Relaxed point defects in InS (Pnnm)

Each is one defect in a periodic cell, named by the atoms that it adds and removes. Nearby atoms may have rearranged, and its site needn't be the most stable one. Unless it was free, the lattice is the bulk crystal's, which may come from another functional.

Be in place of one In atom (BeIn23S24, charge -1), loosely relaxed in r2SCAN:
48
Lattice="9.4055 0 3.9639 4.7028 10.6583 0 0 0 11.8917" pbc="T T T"
S 1.974 1.705 1.764
In 2.897 4.03 1.945
In 6.448 6.578 1.944
S 7.292 8.962 1.999
In 0.572 1.24 3.878
S 9.185 3.505 3.94
S 4.409 3.578 3.941
In 5.326 1.229 3.972
S 4.942 6.98 3.972
S 9.648 6.964 3.98
In 8.867 9.347 3.964
In 2.874 4.009 5.934
In 7.691 4.038 5.906
In 6.497 6.564 5.948
In 11.268 6.623 5.927
S 7.28 8.95 5.931
S 12.007 8.994 5.888
S 2.081 1.633 5.956
S 6.825 1.676 5.984
In 5.271 1.243 7.942
S 4.391 3.596 7.937
S 9.184 3.635 7.921
S 4.934 6.976 7.927
S 9.672 6.984 7.913
In 8.843 9.352 7.913
In 13.507 9.363 7.877
In 0.557 1.236 8.018
S 6.838 1.664 9.921
In 2.849 4.025 9.925
In 7.618 4.055 9.901
In 11.178 6.576 9.919
S 7.28 8.951 9.877
S 11.972 8.96 9.885
In 6.417 6.581 9.969
S 1.974 1.683 10.133
In 5.249 1.275 11.895
Be 0.831 1.701 11.895
S 9.184 3.635 11.873
S 4.478 3.67 11.862
S 9.649 7.008 11.912
S 4.922 7.144 11.912
In 8.8 9.39 11.885
In 13.495 9.359 11.904
In 4.366 9.809 11.88
S 6.826 1.678 13.856
In 7.663 4.053 13.878
In 11.229 6.627 13.893
S 12.009 8.987 13.895

Be in place of one In atom (BeIn23S24, charge +1), loosely relaxed in r2SCAN:
48
Lattice="9.4055 0 3.9639 4.7028 10.6583 0 0 0 11.8917" pbc="T T T"
S 2.049 1.729 1.77
In 3.012 4.06 1.984
S 7.194 8.999 1.966
In 6.617 6.562 2.078
In 0.599 1.273 3.88
In 13.144 8.722 3.936
In 8.748 9.432 3.95
In 5.335 1.251 3.99
S 4.478 3.618 3.976
S 9.208 3.675 3.965
S 4.946 6.95 3.951
S 9.613 7.052 3.968
In 4.239 9.353 3.976
In 2.891 4.033 5.947
In 7.666 4.017 5.948
In 6.482 6.539 5.941
S 7.205 8.96 5.933
S 6.902 1.626 5.967
S 2.116 1.653 5.965
In 11.046 6.496 6.018
S 11.921 8.937 6.001
In 5.325 1.256 7.934
S 4.471 3.624 7.919
S 9.23 3.649 7.907
S 4.948 6.948 7.938
In 4.239 9.351 7.877
In 8.754 9.43 7.918
In 0.59 1.273 8.028
S 9.563 7.024 7.988
In 6.628 6.58 9.814
S 6.881 1.645 9.925
In 2.991 4.049 9.908
In 7.679 4.013 9.894
In 11.189 6.603 9.926
S 7.168 9.026 9.884
S 12.03 8.969 9.886
S 2.037 1.715 10.153
In 5.313 1.258 11.915
Be 1.126 2.19 11.914
S 4.556 3.659 11.884
S 9.217 3.653 11.888
S 5.105 6.786 11.891
S 9.559 7.047 11.856
In 8.722 9.452 11.867
In 11.04 6.492 13.812
S 11.921 8.924 13.767
S 6.89 1.622 13.898
In 7.673 3.996 13.865

Be in place of one In atom (BeIn47S48, atomic moments summing to 0.6 μB), loosely relaxed in r2SCAN:
96
Lattice="9.4055 -10.6583 0 9.4055 10.6583 0 9.4055 0 11.8917" pbc="T T T"
Be 10.443 -8.512 0.007
S 9.174 -6.964 0.004
S 4.887 -3.659 -0.001
S 9.606 -3.654 0.003
S 14.321 -3.671 0.001
In 4.085 -1.251 -0.001
In 8.818 -1.264 0.002
In 13.537 -1.268 0.001
In 5.286 1.281 0.002
In 10.003 1.266 0.002
In 14.726 1.271 0.006
S 4.554 3.703 0
S 9.211 3.66 0
S 13.912 3.667 0.001
S 11.406 -8.933 1.753
In 7.629 -6.6 1.993
In 12.372 -6.588 1.975
In 6.469 -4.052 1.975
In 11.182 -4.051 1.976
In 15.892 -4.058 1.985
S 16.662 -1.65 1.976
S 7.246 -1.646 1.984
S 11.961 -1.649 1.981
S 6.87 1.642 1.982
S 11.564 1.639 2.002
S 16.272 1.649 2.001
In 7.644 4.049 1.983
In 12.345 4.041 1.992
In 11.199 6.593 1.988
S 11.927 9.021 1.984
In 18.24 -1.277 3.947
In 19.344 1.3 3.853
S 13.905 -7.007 3.954
S 9.611 -3.677 3.959
S 14.311 -3.681 3.965
In 8.826 -1.276 3.963
In 13.528 -1.276 3.966
In 5.307 1.257 3.964
In 9.995 1.27 4.001
In 14.696 1.271 3.968
S 9.215 3.675 3.974
S 13.896 3.665 3.992
S 18.607 3.705 3.963
S 9.618 6.98 3.965
S 14.302 6.982 3.962
In 13.513 9.381 3.961
In 12.321 -6.621 5.93
In 17.038 -6.601 5.943
In 11.185 -4.06 5.939
In 15.885 -4.049 5.948
S 11.951 -1.652 5.945
S 21.354 -1.651 5.947
S 16.668 -1.646 5.938
S 6.867 1.646 5.945
S 20.936 1.641 5.869
In 15.877 6.606 5.945
S 7.26 -1.649 5.954
S 11.524 1.641 6.03
S 16.272 1.647 5.951
In 12.313 4.037 5.967
In 17.036 4.057 5.951
In 11.183 6.599 5.956
In 14.695 -9.391 7.929
S 13.903 -6.994 7.906
S 18.609 -6.954 7.934
S 9.618 -3.682 7.926
S 14.307 -3.676 7.929
S 19.014 -3.675 7.935
In 8.833 -1.281 7.939
In 13.511 -1.279 7.933
In 18.231 -1.274 7.929
In 22.93 -1.279 7.928
In 14.708 1.258 7.929
In 19.405 1.271 7.896
S 13.898 3.649 7.943
S 18.622 3.674 7.918
S 14.304 6.974 7.926
In 9.934 1.298 8.047
S 16.27 -9.013 9.897
In 17.036 -6.604 9.903
In 15.877 -4.053 9.919
In 20.583 -4.052 9.92
S 11.926 -1.639 9.908
S 16.653 -1.646 9.91
S 21.364 -1.649 9.914
S 16.272 1.643 9.911
S 20.973 1.64 9.896
In 17.051 4.047 9.908
In 21.753 4.041 9.901
In 12.362 4.066 9.92
In 15.886 6.597 9.906
In 20.606 6.59 9.903
S 16.662 9.005 9.913
S 11.404 1.721 10.146
S 19.031 6.894 11.89
In 18.289 9.315 11.889
